Relaxed point defects in SnSi7 (P-43m)

Each is one defect in a periodic cell, named by the atoms that it adds and removes. Nearby atoms may have rearranged, and its site needn't be the most stable one. Unless it was free, the lattice is the bulk crystal's, which may come from another functional.

One Sn vacancy (Si42Sn5, charge +2), relaxed in r2SCAN:
47
Lattice="-5.5821 -5.5821 5.5821 -5.5821 5.5821 5.5821 -5.5821 0 -11.1642" pbc="T T T"
Si -8.358 0.053 -8.367
Si -7.044 1.489 -7.018
Si -8.385 -2.808 -5.633
Sn -5.582 -0.006 -5.559
Si -8.393 2.83 -5.539
Si -9.76 -4.175 -4.205
Si -7.065 -1.488 -4.124
Si -12.632 -1.449 -4.111
Si -9.686 1.446 -4.123
Si -11.198 -2.822 -2.832
Si -8.363 -0.017 -2.793
Si -11.098 2.831 -2.824
Si -5.577 2.779 -2.782
Si -2.753 -0.023 -2.749
Si -7.059 -4.124 -1.499
Si -9.682 -1.502 -1.495
Si -15.284 -1.428 -1.453
Si -4.142 -1.45 -1.467
Si -12.613 1.495 -1.505
Si -9.691 4.143 -1.454
Si -7.04 1.448 -1.45
Si -8.369 -2.82 -0.004
Sn -11.151 -0.008 -0.046
Sn -5.586 -0.004 0.039
Si -8.368 2.795 -0.002
Si -9.696 1.45 1.445
Si -9.683 -4.124 1.49
Si -7.054 -1.5 1.488
Si -1.486 -1.468 1.483
Si -12.598 -1.449 1.458
Si -4.128 1.497 1.504
Si -7.044 4.144 1.45
Si -13.986 -0.024 2.741
Si -5.537 -2.819 2.817
Si -8.376 -0.018 2.788
Si -11.167 2.779 2.774
Si -5.637 2.841 2.826
Si -9.674 -1.492 4.115
Si -4.108 -1.453 4.108
Si -7.049 1.446 4.115
Si -6.979 -4.167 4.189
Sn -11.156 -0.009 5.548
Si -8.351 2.824 5.528
Si -8.35 -2.809 5.626
Sn -5.579 0.011 5.579
Si -9.697 1.481 7.015
Si -8.384 0.052 8.367

One Sn vacancy (Si42Sn5, charge -2, atomic moments summing to 0.9 μB), loosely relaxed in r2SCAN:
47
Lattice="-5.5821 -5.5821 5.5821 -5.5821 5.5821 5.5821 -5.5821 0 -11.1642" pbc="T T T"
Si -7.068 1.484 -7.086
Si -8.406 -2.854 -5.613
Sn -5.594 0.001 -5.612
Si -8.393 2.859 -5.621
Si -9.842 -4.436 -4.465
Si -7.067 -1.489 -4.159
Si -9.69 1.497 -4.151
Si -12.632 -1.473 -4.099
Si -11.13 -2.922 -2.931
Si -11.178 2.931 -2.945
Si -5.602 -2.8 -2.802
Si -8.378 -0.007 -2.812
Si -13.97 -0.009 -2.733
Si -2.757 0.008 -2.702
Si -12.595 1.542 -1.563
Si -7.056 -4.155 -1.488
Si -9.708 -1.527 -1.53
Si -4.135 -1.476 -1.458
Si -9.69 4.133 -1.512
Si -7.034 1.435 -1.442
Si -15.424 -1.119 -1.136
Sn -11.176 -0.004 -0.086
Si -8.37 -2.809 -0.002
Si -8.371 2.802 0
Sn -5.563 -0.004 0.077
Si -1.32 -1.117 1.134
Si -12.605 -1.473 1.45
Si -9.706 1.432 1.439
Si -9.682 -4.156 1.482
Si -7.028 -1.525 1.525
Si -7.048 4.136 1.508
Si -4.144 1.543 1.553
Si -13.984 0.007 2.699
Si -2.774 -0.006 2.73
Si -11.143 -2.8 2.794
Si -8.363 -0.008 2.808
Si -5.612 -2.925 2.927
Si -5.564 2.93 2.937
Si -4.106 -1.478 4.092
Si -7.049 1.498 4.144
Si -9.673 -1.493 4.151
Si -6.897 -4.442 4.47
Si -8.333 -2.852 5.607
Sn -11.144 0.001 5.604
Sn -5.579 -0.011 5.577
Si -8.347 2.86 5.616
Si -9.671 1.483 7.082

One Sn vacancy (Si42Sn5, charge -4), loosely relaxed in r2SCAN:
47
Lattice="-5.5821 -5.5821 5.5821 -5.5821 5.5821 5.5821 -5.5821 0 -11.1642" pbc="T T T"
Si -8.252 -0.035 -8.479
Si -7.102 1.515 -7.059
Si -8.493 -2.895 -5.559
Sn -5.616 0.007 -5.604
Si -8.493 2.891 -5.622
Si -10.077 -4.477 -4.47
Si -12.184 4.531 -4.546
Si -12.667 -1.457 -4.075
Si -7.082 -1.507 -4.149
Si -9.709 1.482 -4.121
Si -11.147 -2.886 -2.893
Si -11.216 2.89 -2.907
Si -5.587 -2.788 -2.791
Si -8.381 -0.017 -2.799
Si -2.677 0.045 -2.689
Si -7.061 -4.157 -1.493
Si -9.723 -1.507 -1.5
Si -4.066 -1.467 -1.466
Si -12.663 1.513 -1.527
Si -9.712 4.116 -1.505
Si -7.032 1.436 -1.446
Sn -11.209 -0.002 -0.056
Si -8.37 -2.804 0
Sn -5.531 -0.006 0.048
Si -8.371 2.807 -0.002
Si -9.707 1.436 1.443
Si -9.678 -4.159 1.489
Si -12.674 -1.462 1.458
Si -7.013 -1.507 1.497
Si -4.076 1.512 1.519
Si -7.028 4.118 1.499
Si -14.064 0.048 2.686
Si -11.156 -2.79 2.786
Si -8.36 -0.02 2.795
Si -5.596 -2.893 2.893
Si -5.529 2.884 2.895
Si -9.656 -1.512 4.145
Si -4.07 -1.459 4.07
Si -7.032 1.482 4.114
Si -6.661 -4.492 4.48
Si -4.55 4.513 4.525
Si -8.246 -2.894 5.558
Sn -11.125 0.006 5.595
Sn -5.581 -0.03 5.578
Si -8.247 2.893 5.616
Si -9.638 1.515 7.052
Si -8.491 -0.037 8.475

One Sn vacancy (Si42Sn5, charge +1, atomic moments summing to 0.4 μB), loosely relaxed in r2SCAN:
47
Lattice="-5.5821 -5.5821 5.5821 -5.5821 5.5821 5.5821 -5.5821 0 -11.1642" pbc="T T T"
Si -7.048 1.483 -7.036
Si -8.37 -2.82 -5.653
Sn -5.58 -0.01 -5.575
Si -8.371 2.841 -5.566
Si -9.742 -4.273 -4.308
Si -12.615 -1.462 -4.112
Si -7.068 -1.492 -4.139
Si -9.682 1.471 -4.142
Si -11.17 -2.883 -2.882
Si -11.122 2.891 -2.893
Si -13.936 0.037 -2.799
Si -8.369 -0.014 -2.805
Si -5.567 2.772 -2.776
Si -2.776 -0.043 -2.739
Si -12.585 1.522 -1.553
Si -7.06 -4.139 -1.503
Si -9.685 -1.526 -1.52
Si -4.165 -1.467 -1.458
Si -9.689 4.136 -1.474
Si -7.038 1.434 -1.441
Si -15.288 -1.265 -1.323
Sn -11.155 -0.008 -0.081
Si -8.37 -2.827 -0.004
Si -8.369 2.79 -0.001
Sn -5.585 -0.005 0.072
Si -1.474 -1.309 1.366
Si -9.7 1.433 1.435
Si -9.682 -4.137 1.494
Si -12.573 -1.466 1.451
Si -7.054 -1.522 1.512
Si -7.045 4.137 1.47
Si -4.159 1.526 1.55
Si -13.965 -0.042 2.727
Si -8.37 -0.011 2.8
Si -2.805 0.043 2.801
Si -11.177 2.77 2.769
Si -5.558 -2.87 2.861
Si -5.61 2.906 2.9
Si -9.672 -1.493 4.129
Si -4.121 -1.463 4.111
Si -7.05 1.473 4.134
Si -7.013 -4.236 4.271
Si -8.371 -2.812 5.649
Sn -11.158 -0.012 5.566
Sn -5.579 0.011 5.58
Si -8.369 2.835 5.557
Si -9.688 1.474 7.032

One Sn vacancy (Si42Sn5, charge -1, atomic moments summing to 0.4 μB), loosely relaxed in r2SCAN:
47
Lattice="-5.5821 -5.5821 5.5821 -5.5821 5.5821 5.5821 -5.5821 0 -11.1642" pbc="T T T"
Si -7.076 1.501 -7.066
Si -8.402 -2.89 -5.63
Sn -5.615 -0.007 -5.599
Si -8.388 2.906 -5.606
Si -9.786 -4.528 -4.453
Si -7.09 -1.509 -4.161
Si -9.688 1.515 -4.167
Si -12.61 -1.499 -4.117
Si -11.126 -2.973 -2.959
Si -11.152 2.997 -2.984
Si -13.922 0.018 -2.778
Si -8.383 -0.004 -2.821
Si -2.804 -0.027 -2.729
Si -9.698 -1.558 -1.559
Si -12.562 1.57 -1.601
Si -7.046 -4.153 -1.484
Si -4.183 -1.465 -1.459
Si -9.686 4.149 -1.498
Si -7.039 1.427 -1.441
Si -15.366 -1.026 -1.16
Sn -11.146 0.003 -0.118
Si -8.37 -2.82 0
Si -8.369 2.798 -0.002
Sn -5.595 -0.006 0.111
Si -1.388 -1.01 1.14
Si -12.562 -1.459 1.449
Si -9.698 1.428 1.438
Si -9.694 -4.155 1.481
Si -7.051 4.152 1.49
Si -7.037 -1.565 1.564
Si -4.184 1.564 1.59
Si -13.939 -0.02 2.727
Si -11.134 -2.805 2.802
Si -8.358 -0.005 2.818
Si -2.816 0.028 2.772
Si -11.193 2.772 2.772
Si -5.605 -2.986 2.965
Si -5.588 2.986 2.966
Si -4.124 -1.501 4.111
Si -9.647 -1.515 4.155
Si -7.049 1.514 4.157
Si -6.964 -4.548 4.472
Si -8.337 -2.891 5.629
Sn -11.122 -0.006 5.59
Sn -5.578 0.001 5.578
Si -8.354 2.906 5.594
Si -9.659 1.495 7.065

One Sn vacancy (Si42Sn5, charge -3, atomic moments summing to 0.4 μB), loosely relaxed in r2SCAN:
47
Lattice="-5.5821 -5.5821 5.5821 -5.5821 5.5821 5.5821 -5.5821 0 -11.1642" pbc="T T T"
Si -8.308 -0.004 -8.433
Si -9.668 -1.491 -7.073
Si -7.108 1.53 -7.047
Si -8.486 -2.917 -5.558
Sn -5.636 0 -5.602
Si -8.481 2.924 -5.63
Si -10.001 -4.473 -4.34
Si -12.631 -1.486 -4.102
Si -7.099 -1.515 -4.15
Si -9.718 1.513 -4.144
Si -11.132 -2.883 -2.862
Si -11.201 2.954 -2.935
Si -5.602 -2.8 -2.797
Si -8.39 0.001 -2.813
Si -2.73 0.001 -2.721
Si -12.644 1.537 -1.552
Si -7.045 -4.153 -1.467
Si -9.712 -1.495 -1.492
Si -4.107 -1.479 -1.478
Si -9.706 4.128 -1.491
Si -7.032 1.426 -1.447
Sn -11.196 0.019 -0.065
Si -8.37 -2.805 0.013
Si -8.373 2.795 -0.007
Sn -5.547 -0.026 0.06
Si -1.145 -0.934 1.074
Si -9.691 -4.164 1.484
Si -7.009 -1.539 1.533
Si -12.656 -1.441 1.458
Si -9.702 1.433 1.451
Si -4.108 1.508 1.523
Si -7.04 4.121 1.475
Si -14.019 0.041 2.74
Si -11.155 -2.79 2.786
Si -8.35 -0.019 2.808
Si -5.582 -2.956 2.924
Si -5.545 2.888 2.862
Si -7.031 1.502 4.122
Si -9.642 -1.524 4.151
Si -6.757 -4.61 4.476
Si -8.26 -2.926 5.574
Sn -11.104 0.002 5.601
Sn -5.577 -0.021 5.567
Si -8.261 2.928 5.601
Si -9.616 1.521 7.041
Si -8.417 -0.023 8.407
Si -10.005 -1.081 9.931

One Si vacancy (Si41Sn6, charge +2), loosely relaxed in r2SCAN:
47
Lattice="-5.5821 -5.5821 5.5821 -5.5821 5.5821 5.5821 -5.5821 0 -11.1642" pbc="T T T"
Si -6.937 -1.341 -9.728
Si -7.089 1.418 -7.011
Si -8.321 -2.739 -5.78
Sn -5.578 -0.037 -5.578
Si -8.406 2.788 -5.574
Sn -10.674 -5.094 -5.084
Si -7.103 -1.537 -4.129
Si -9.708 1.429 -4.136
Si -11.353 -2.76 -2.764
Si -8.382 -0.031 -2.81
Si -5.572 2.739 -2.791
Si -11.148 2.798 -2.847
Si -2.717 -0.032 -2.71
Si -12.627 1.436 -1.552
Si -7.115 -4.137 -1.544
Si -9.696 -1.558 -1.544
Si -4.132 -1.464 -1.466
Si -7.039 1.422 -1.467
Si -9.726 4.056 -1.449
Si -15.307 -1.333 -1.335
Sn -11.19 -0.045 -0.077
Si -8.407 -2.85 -0.019
Sn -5.584 -0.008 0.033
Si -8.345 2.758 0.005
Si -12.586 -1.535 1.417
Si -7.08 -1.495 1.44
Si -9.705 1.41 1.423
Si -9.664 -4.182 1.513
Si -4.144 1.517 1.503
Si -7.037 4.13 1.467
Si -5.612 -2.813 2.765
Si -13.935 -0.161 2.786
Si -8.391 -0.027 2.773
Si -2.791 0.015 2.758
Si -11.171 2.749 2.757
Si -5.605 2.864 2.867
Si -9.705 -1.49 4.1
Si -4.172 -1.455 4.05
Si -7.063 1.457 4.106
Si -6.923 -4.139 4.257
Sn -11.177 -0.013 5.537
Si -8.402 -2.801 5.582
Sn -5.601 -0.005 5.562
Si -8.311 2.859 5.552
Si -7.116 -1.436 7.007
Si -9.708 1.523 6.987
Si -8.449 0.027 8.339

One Si vacancy (Si41Sn6, charge -2), loosely relaxed in r2SCAN:
47
Lattice="-5.5821 -5.5821 5.5821 -5.5821 5.5821 5.5821 -5.5821 0 -11.1642" pbc="T T T"
Si -6.843 -1.26 -9.745
Si -7.088 1.46 -7.031
Si -8.524 -2.937 -5.699
Sn -5.602 -0.053 -5.594
Si -8.389 2.784 -5.581
Sn -10.513 -4.926 -4.93
Si -7.147 -1.568 -4.207
Si -9.717 1.447 -4.136
Si -11.29 -2.951 -2.955
Si -8.406 -0.068 -2.831
Si -5.573 2.741 -2.809
Si -11.164 2.789 -2.809
Si -2.698 0.013 -2.705
Si -7.143 -4.2 -1.572
Si -9.78 -1.587 -1.59
Si -4.115 -1.469 -1.471
Si -7.052 1.404 -1.473
Si -12.634 1.467 -1.53
Si -9.68 4.061 -1.455
Si -15.31 -1.251 -1.251
Si -8.421 -2.84 -0.064
Sn -11.198 -0.063 -0.074
Sn -5.567 0.002 0.031
Si -8.363 2.757 0.022
Si -7.086 -1.487 1.42
Si -9.732 1.413 1.43
Si -9.68 -4.179 1.477
Si -12.617 -1.522 1.462
Si -4.115 1.519 1.502
Si -7.018 4.126 1.485
Si -14.088 -0.113 2.645
Si -5.631 -2.797 2.776
Si -8.389 -0.009 2.78
Si -2.783 0.002 2.772
Si -11.211 2.764 2.756
Si -5.552 2.895 2.9
Si -4.126 -1.459 4.043
Si -9.714 -1.484 4.104
Si -7.038 1.477 4.123
Si -6.867 -4.162 4.304
Sn -11.179 0.016 5.537
Si -8.372 -2.791 5.557
Sn -5.588 -0.033 5.566
Si -8.281 2.886 5.601
Si -7.106 -1.449 7.037
Si -9.702 1.508 7.013
Si -8.41 0.007 8.357

One Si vacancy (Si41Sn6, charge -4), loosely relaxed in r2SCAN:
47
Lattice="-5.5821 -5.5821 5.5821 -5.5821 5.5821 5.5821 -5.5821 0 -11.1642" pbc="T T T"
Si -7.04 -1.435 -9.69
Si -8.343 0.023 -8.29
Si -6.88 1.681 -7.343
Si -9.699 -1.464 -6.991
Sn -5.665 0.081 -5.695
Si -8.32 2.729 -5.667
Sn -11.08 -5.505 -5.479
Si -8.425 -2.852 -5.496
Sn -11.233 -0.085 -5.472
Si -7.036 -1.419 -4.151
Si -9.681 1.464 -4.146
Si -12.503 -1.656 -3.85
Si -9.86 -3.913 -3.83
Si -5.598 -2.784 -2.817
Si -8.407 -0.022 -2.758
Si -2.791 0.009 -2.793
Si -11.164 2.773 -2.791
Si -9.821 -1.653 -1.726
Si -7.062 -4.13 -1.483
Si -4.122 -1.464 -1.47
Si -7.039 1.465 -1.486
Si -9.703 4.145 -1.475
Si -15.291 -1.424 -1.432
Si -12.646 1.465 -1.437
Si -8.414 -2.731 -0.065
Sn -11.09 -0.081 -0.113
Sn -5.582 0.01 0.008
Si -8.377 2.798 -0.004
Si -9.705 -4.13 1.406
Si -12.625 -1.458 1.406
Si -9.732 1.436 1.436
Si -7.055 -1.474 1.457
Si -4.103 1.449 1.484
Si -7.039 4.124 1.468
Si -13.985 0.02 2.71
Si -11.159 -2.785 2.759
Si -5.589 -2.785 2.821
Si -8.374 0.008 2.792
Si -5.572 2.793 2.816
Si -9.689 -1.48 4.125
Si -7.01 1.434 4.143
Si -7.041 -4.13 4.175
Si -8.333 -2.733 5.648
Sn -11.163 0.011 5.57
Si -8.365 2.796 5.586
Si -9.705 1.463 7.069
Si -8.34 -0.021 8.34

One Si vacancy (Si41Sn6, charge +1, atomic moments summing to 0.4 μB), loosely relaxed in r2SCAN:
47
Lattice="-5.5821 -5.5821 5.5821 -5.5821 5.5821 5.5821 -5.5821 0 -11.1642" pbc="T T T"
Si -6.992 -1.337 -9.739
Si -7.079 1.459 -7.029
Si -8.418 -2.85 -5.737
Sn -5.611 -0.058 -5.591
Si -8.384 2.794 -5.57
Sn -10.268 -4.768 -4.774
Si -7.125 -1.553 -4.167
Si -9.698 1.429 -4.155
Si -11.286 -2.893 -2.905
Si -11.117 2.821 -2.866
Si -8.395 -0.057 -2.818
Si -5.575 2.733 -2.802
Si -2.754 -0.046 -2.734
Si -7.126 -4.169 -1.559
Si -9.741 -1.578 -1.572
Si -12.621 1.472 -1.565
Si -4.166 -1.474 -1.477
Si -7.054 1.407 -1.47
Si -9.698 4.075 -1.455
Si -15.296 -1.282 -1.287
Sn -11.177 -0.049 -0.099
Si -8.418 -2.855 -0.047
Sn -5.595 -0.011 0.044
Si -8.366 2.751 0.006
Si -12.576 -1.523 1.432
Si -7.092 -1.519 1.447
Si -9.724 1.405 1.422
Si -9.687 -4.184 1.479
Si -4.166 1.523 1.515
Si -7.039 4.124 1.467
Si -14.001 -0.135 2.699
Si -11.202 2.745 2.749
Si -5.595 -2.836 2.787
Si -8.395 -0.029 2.774
Si -2.803 0.045 2.768
Si -5.602 2.895 2.896
Si -9.708 -1.5 4.101
Si -4.145 -1.466 4.052
Si -7.058 1.458 4.106
Si -6.983 -4.175 4.261
Sn -11.193 -0.007 5.526
Si -8.34 2.85 5.539
Si -8.409 -2.798 5.606
Sn -5.603 -0.016 5.56
Si -7.101 -1.453 7.03
Si -9.709 1.489 6.998
Si -8.414 0.024 8.342

One Si vacancy (Si41Sn6, charge -1, atomic moments summing to 0.4 μB), relaxed in r2SCAN:
47
Lattice="-5.5821 -5.5821 5.5821 -5.5821 5.5821 5.5821 -5.5821 0 -11.1642" pbc="T T T"
Si -6.901 -1.277 -9.749
Si -7.087 1.461 -7.032
Si -8.463 -2.902 -5.715
Sn -5.608 -0.054 -5.596
Si -8.385 2.786 -5.585
Sn -10.467 -4.904 -4.911
Si -7.135 -1.559 -4.186
Si -9.708 1.442 -4.146
Si -11.291 -2.944 -2.954
Si -8.409 -0.064 -2.823
Si -5.574 2.737 -2.804
Si -11.149 2.804 -2.836
Si -2.714 -0.005 -2.706
Si -7.135 -4.186 -1.567
Si -9.773 -1.592 -1.59
Si -4.133 -1.469 -1.47
Si -7.055 1.404 -1.471
Si -12.621 1.462 -1.548
Si -9.691 4.072 -1.464
Si -15.305 -1.251 -1.247
Si -8.422 -2.846 -0.058
Sn -11.184 -0.06 -0.084
Sn -5.577 0 0.038
Si -8.361 2.762 0.013
Si -12.596 -1.529 1.444
Si -7.085 -1.5 1.431
Si -9.727 1.413 1.424
Si -9.679 -4.186 1.482
Si -4.134 1.522 1.509
Si -7.023 4.129 1.483
Si -14.041 -0.119 2.657
Si -5.622 -2.816 2.788
Si -8.388 -0.011 2.776
Si -2.794 0.014 2.776
Si -11.203 2.759 2.757
Si -5.563 2.901 2.906
Si -9.713 -1.484 4.102
Si -4.14 -1.466 4.054
Si -7.043 1.474 4.119
Si -6.908 -4.169 4.311
Sn -11.183 0.011 5.535
Si -8.392 -2.789 5.573
Sn -5.598 -0.028 5.569
Si -8.304 2.874 5.582
Si -7.108 -1.451 7.036
Si -9.7 1.504 7.014
Si -8.411 0.004 8.354

One Si vacancy (Si41Sn6, charge -3, atomic moments summing to 0.4 μB), loosely relaxed in r2SCAN:
47
Lattice="-5.5821 -5.5821 5.5821 -5.5821 5.5821 5.5821 -5.5821 0 -11.1642" pbc="T T T"
Si -7.055 -1.431 -9.68
Si -8.395 -0.005 -8.3
Si -6.957 1.633 -7.339
Si -9.715 -1.483 -6.977
Sn -5.646 0.096 -5.712
Si -8.348 2.74 -5.671
Sn -11.104 -5.484 -5.453
Si -8.397 -2.838 -5.493
Sn -11.231 -0.1 -5.453
Si -7.015 -1.409 -4.165
Si -9.689 1.466 -4.151
Si -9.785 -3.948 -3.824
Si -12.568 -1.614 -3.831
Si -8.361 0.013 -2.791
Si -2.792 0.006 -2.792
Si -11.166 2.783 -2.792
Si -9.739 -1.619 -1.748
Si -7.034 -4.139 -1.482
Si -4.122 -1.472 -1.474
Si -7.023 1.486 -1.489
Si -9.692 4.148 -1.483
Si -15.309 -1.407 -1.418
Si -12.641 1.467 -1.437
Si -8.392 -2.747 -0.078
Sn -11.102 -0.107 -0.143
Sn -5.593 0.004 -0.001
Si -8.38 2.797 -0.009
Si -9.69 -4.125 1.4
Si -12.615 -1.479 1.392
Si -9.724 1.417 1.412
Si -7.063 -1.469 1.458
Si -4.125 1.445 1.482
Si -7.038 4.118 1.47
Si -13.935 -0.006 2.724
Si -11.167 2.785 2.749
Si -11.136 -2.78 2.752
Si -5.616 -2.783 2.829
Si -8.374 0.013 2.793
Si -5.581 2.79 2.829
Si -9.681 -1.476 4.126
Si -7.059 -4.124 4.182
Si -7.017 1.427 4.162
Sn -11.149 0.005 5.58
Si -8.366 2.795 5.593
Si -8.347 -2.741 5.665
Si -9.722 1.485 7.074
Si -8.382 0.013 8.366

One interstitial Sn atom (Si42Sn7, charge +2), relaxed in r2SCAN:
49
Lattice="-5.5821 -5.5821 5.5821 -5.5821 5.5821 5.5821 -5.5821 0 -11.1642" pbc="T T T"
Si -8.37 -0.118 -8.366
Si -9.674 -1.548 -7.016
Si -7.082 1.317 -6.911
Si -8.258 -2.797 -5.598
Sn -11.041 0.072 -5.646
Sn -5.453 -0.072 -5.521
Si -8.366 2.795 -5.492
Si -9.478 -4.272 -4.245
Si -6.983 -1.473 -4.092
Si -9.65 1.453 -4.061
Si -12.566 4.077 -4.122
Si -13.817 -2.8 -2.795
Sn -10.944 -2.79 -2.781
Si -8.25 0.032 -2.773
Si -2.755 -0.012 -2.797
Si -11.102 2.793 -2.79
Si -6.983 -4.118 -1.458
Si -4.056 -1.466 -1.463
Si -15.291 -1.443 -1.453
Si -12.537 1.477 -1.474
Si -6.953 1.494 -1.457
Si -9.63 4.109 -1.483
Si -9.487 -1.318 -1.308
Si -8.268 -2.797 0.044
Sn -5.569 -0.056 -0.041
Sn -11.116 0.034 0.03
Si -8.324 2.787 -0.003
Si -4.111 1.427 1.437
Si -7.02 4.145 1.433
Si -9.637 -4.114 1.468
Si -12.532 -1.48 1.464
Si -6.985 -1.45 1.503
Si -9.652 1.483 1.473
Si -11.095 -2.796 2.777
Si -5.557 -2.791 2.804
Si -13.839 -0.047 2.802
Si -8.336 0.008 2.782
Si -11.101 2.788 2.812
Si -5.62 2.786 2.771
Si -7.014 -4.121 4.091
Si -9.693 -1.427 4.074
Si -7.036 1.46 4.117
Si -8.376 -2.777 5.479
Sn -5.596 -5.555 5.596
Sn -11.124 0.003 5.578
Si -8.334 2.791 5.587
Si -7.086 -1.317 6.903
Si -9.704 1.505 7.027
Si -8.374 0.107 8.372

One interstitial Sn atom (Si42Sn7, charge +4), relaxed in r2SCAN:
49
Lattice="-5.5821 -5.5821 5.5821 -5.5821 5.5821 5.5821 -5.5821 0 -11.1642" pbc="T T T"
Si -7.043 1.417 -7.06
Si -8.374 -2.686 -5.581
Sn -5.59 0.003 -5.558
Si -8.369 2.694 -5.582
Si -7.014 -1.446 -4.084
Si -9.7 1.417 -4.11
Si -9.782 -4.023 -4.03
Si -5.573 -2.765 -2.754
Si -8.367 -0.01 -2.776
Si -2.784 -0.027 -2.802
Si -11.062 2.86 -2.849
Si -11.272 -2.718 -2.736
Si -5.49 2.689 -2.69
Si -12.553 1.546 -1.551
Si -9.668 -1.511 -1.491
Si -7.006 -4.087 -1.433
Si -4.1 -1.442 -1.446
Si -7.066 1.462 -1.443
Si -9.697 4.126 -1.419
Si -8.372 -2.804 0.014
Sn -13.961 -0.013 0.015
Sn -11 -0.003 0.019
Sn -5.578 -0.004 -0.003
Sn -0.163 0.003 -0.032
Si -8.372 2.793 0.011
Si -7.064 -1.442 1.436
Si -4.101 1.467 1.437
Si -7.048 4.134 1.438
Si -9.674 -4.148 1.46
Si -9.674 1.514 1.525
Si -12.542 -1.551 1.564
Si -5.592 -2.765 2.741
Si -5.667 2.702 2.691
Si -8.38 -0.027 2.793
Si -2.797 -0.004 2.768
Si -13.955 0.027 2.903
Si -4.184 4.034 4.007
Si -7.076 -4.067 4.053
Si -9.692 -1.455 4.135
Si -4.146 -1.452 4.074
Si -7.067 1.434 4.112
Sn -5.568 0.004 5.546
Si -8.37 -2.786 5.572
Sn -11.162 -0.013 5.573
Si -8.37 2.778 5.557
Si -7.043 -1.448 6.994
Si -9.736 1.492 7.005
Si -7.074 4.071 7.07
Si -8.375 0.028 8.259

One interstitial Sn atom (Si42Sn7, charge -2), loosely relaxed in r2SCAN:
49
Lattice="-5.5821 -5.5821 5.5821 -5.5821 5.5821 5.5821 -5.5821 0 -11.1642" pbc="T T T"
Si -7.082 -1.485 -9.63
Si -7.343 1.38 -6.963
Si -9.791 -1.63 -6.914
Si -8.261 -2.792 -5.562
Sn -5.573 0.032 -5.65
Sn -11.17 -0.047 -5.501
Si -8.459 2.858 -5.543
Si -9.379 -4.345 -4.269
Si -6.969 -1.456 -4.095
Si -9.688 1.474 -4.095
Si -12.739 -3.387 -3.549
Si -2.773 -0.024 -2.826
Si -8.202 0.13 -2.825
Si -11.133 2.784 -2.793
Sn -10.465 -3.216 -2.307
Si -7.005 -4.102 -1.464
Si -12.58 1.5 -1.476
Si -6.896 1.524 -1.471
Si -9.652 4.129 -1.493
Si -4.085 -1.44 -1.442
Si -9.392 -1.193 -1.328
Si -8.251 -2.725 0.041
Sn -11.139 0.036 0.002
Si -8.325 2.804 -0.037
Sn -5.48 0.057 0.06
Sn -0.116 0.074 0.087
Si -9.631 -4.133 1.395
Si -12.529 -1.552 1.413
Si -9.661 1.514 1.439
Si -6.962 -1.395 1.519
Si -3.977 1.527 1.535
Si -7.003 4.108 1.457
Si -11.071 -2.804 2.707
Si -13.777 -0.104 2.782
Si -8.32 0.081 2.761
Si -11.107 2.803 2.82
Si -5.552 2.793 2.803
Si -5.65 -2.801 2.856
Si -2.96 -0.197 2.886
Si -9.735 -1.35 3.966
Si -7.132 -4.099 4.112
Si -6.997 1.467 4.153
Si -4.218 4.192 4.17
Si -8.509 -2.661 5.441
Sn -11.143 0.007 5.577
Si -8.359 2.792 5.609
Si -7.387 -1.238 6.98
Si -9.773 1.539 7.065
Si -8.515 0.143 8.455

One interstitial Sn atom (Si42Sn7, charge +3, atomic moments summing to 0.5 μB), relaxed in r2SCAN:
49
Lattice="-5.5821 -5.5821 5.5821 -5.5821 5.5821 5.5821 -5.5821 0 -11.1642" pbc="T T T"
Si -7.041 1.421 -7.057
Si -8.373 -2.691 -5.583
Sn -5.579 0.005 -5.574
Si -8.371 2.7 -5.583
Si -7.014 -1.44 -4.097
Si -9.702 1.419 -4.115
Si -9.804 -4.024 -4.039
Si -11.068 2.874 -2.861
Si -5.571 -2.769 -2.774
Si -8.359 -0.003 -2.784
Si -2.784 -0.022 -2.801
Si -11.263 -2.706 -2.726
Si -5.488 2.688 -2.698
Si -9.659 -1.501 -1.485
Si -4.108 -1.449 -1.46
Si -12.525 1.551 -1.547
Si -7.002 -4.087 -1.437
Si -7.05 1.444 -1.439
Si -9.687 4.13 -1.435
Si -8.362 -2.802 0.016
Sn -13.959 -0.015 0.009
Sn -10.996 0.006 0.013
Sn -5.579 -0.021 -0.005
Sn -0.168 0.006 -0.025
Si -8.363 2.789 0
Si -4.115 1.445 1.431
Si -7.05 4.125 1.439
Si -9.673 -4.15 1.455
Si -7.054 -1.447 1.451
Si -9.667 1.511 1.515
Si -12.51 -1.549 1.554
Si -5.67 2.693 2.694
Si -5.593 -2.769 2.763
Si -8.379 -0.021 2.794
Si -2.805 0.001 2.778
Si -13.942 0.028 2.885
Si -4.221 4.032 4.019
Si -7.08 -4.068 4.062
Si -9.69 -1.46 4.136
Si -4.146 -1.445 4.089
Si -7.069 1.434 4.119
Si -8.38 -2.79 5.581
Sn -11.163 -0.018 5.575
Sn -5.581 0.005 5.562
Si -8.381 2.78 5.56
Si -7.054 -1.446 7.011
Si -9.741 1.492 7.012
Si -7.086 4.084 7.062
Si -8.386 0.029 8.279
